Relaxed surfaces of ThScGe4 (Amm2)

Miller indices refer to the conventional cell with roughly a = 3.9 Å, b = 4.0 Å, c = 16.2 Å. A slab's termination, or an adsorbate's site, needn't be the most stable one. Unless it was free, the lattice is the bulk crystal's, which may come from another functional.

A (113) slab (12 Ge, 3 Sc and 3 Th atoms), relaxed in RPBE with the first 6 atoms held:
18
Lattice="5.6481 0 0 1.2963 9.2056 0 0 0 21.1652" pbc="T T F"
Th 4.197 7.899 10.317
Ge 1.451 1.88 10.378
Ge 2.824 5.027 10.419
Ge 5.648 5.087 10.45
Sc 4.275 2.419 10.657
Ge 1.373 8.926 10.849
Ge 4.268 3.322 7.834
Th 0.018 0.123 7.924
Ge 2.723 6.335 8.012
Ge 5.775 6.377 7.987
Ge 2.857 1.161 8.163
Sc 1.402 3.742 8.234
Ge 5.87 3.663 12.783
Ge 2.881 3.843 12.906
Th 1.426 6.607 12.917
Ge 4.446 0.421 13.024
Sc 1.614 1.095 12.996
Ge 4.189 7.678 13.451

A (113) slab (12 Ge, 3 Sc and 3 Th atoms), relaxed in RPBE with the first 10 atoms held:
18
Lattice="5.6481 0 0 1.2963 9.2056 0 0 0 21.1652" pbc="T T F"
Ge 4.268 3.322 6.584
Th 0.018 0.123 6.674
Ge 5.775 6.377 6.737
Ge 2.723 6.335 6.762
Ge 2.857 1.161 6.913
Sc 1.402 3.742 6.984
Ge 1.451 1.88 9.128
Th 4.197 7.899 9.067
Ge 2.824 5.027 9.169
Ge 5.648 5.087 9.2
Sc 4.24 2.354 9.471
Ge 1.363 8.865 9.57
Ge 5.863 3.642 11.519
Sc 1.61 1.069 11.734
Ge 2.876 3.833 11.664
Th 1.42 6.585 11.674
Ge 4.446 0.377 11.758
Ge 4.181 7.655 12.21

A (113) slab with N added as an adsorbate (12 Ge, 1 N, 3 Sc and 3 Th atoms), relaxed in RPBE with the first 8 atoms held:
19
Lattice="5.6481 0 0 1.2963 9.2056 0 0 0 21.1652" pbc="T T F"
Ge 4.189 7.678 6.465
Ge 4.446 0.421 6.891
Sc 1.614 1.095 6.92
Ge 2.881 3.843 7.009
Th 1.426 6.607 6.999
Ge 5.87 3.663 7.133
Ge 1.373 8.926 9.067
Sc 4.275 2.419 9.258
Ge 2.784 5.064 9.405
Ge 5.626 5.11 9.463
Ge 1.45 1.898 9.555
Th 4.241 7.947 9.616
Ge 2.95 1.2 11.523
Ge 2.302 6.693 11.667
Sc 1.539 3.772 11.787
Ge 5.511 6.254 12.031
Th 0.102 0.587 12.166
Ge 4.345 3.807 12.413
N 5.792 2.67 12.873

A (113) slab with N added as an adsorbate (12 Ge, 1 N, 3 Sc and 3 Th atoms), relaxed in RPBE with the first 8 atoms held:
19
Lattice="5.6481 0 0 1.2963 9.2056 0 0 0 21.1652" pbc="T T F"
Ge 4.189 7.678 6.465
Ge 4.446 0.421 6.891
Sc 1.614 1.095 6.92
Ge 2.881 3.843 7.009
Th 1.426 6.607 6.999
Ge 5.87 3.663 7.133
Ge 1.373 8.926 9.067
Sc 4.275 2.419 9.258
Ge 2.822 5.032 9.303
Ge 5.761 5.125 9.361
Ge 1.505 1.82 9.531
Th 4.209 7.87 9.648
Ge 3.078 1.159 11.625
Sc 1.485 3.661 11.683
Ge 4.313 4.423 11.7
Ge 5.976 6.447 11.807
Th 0.298 0.216 12.145
Ge 2.79 6.463 12.362
N 1.567 1.869 12.724

A (113) slab (12 Ge, 3 Sc and 3 Th atoms), relaxed in RPBE with the first 8 atoms held:
18
Lattice="5.6481 0 0 1.2963 9.2056 0 0 0 21.1652" pbc="T T F"
Ge 4.189 7.678 6.465
Ge 4.446 0.421 6.891
Sc 1.614 1.095 6.92
Ge 2.881 3.843 7.009
Th 1.426 6.607 6.999
Ge 5.87 3.663 7.133
Ge 1.373 8.926 9.067
Sc 4.275 2.419 9.258
Ge 2.812 5.056 9.409
Ge 5.679 5.135 9.483
Ge 1.462 1.884 9.567
Th 4.236 7.961 9.621
Sc 1.428 3.781 11.676
Ge 2.882 1.198 11.771
Ge 2.724 6.34 11.831
Th 0.041 0.138 11.992
Ge 5.782 6.387 11.964
Ge 4.29 3.382 12.07
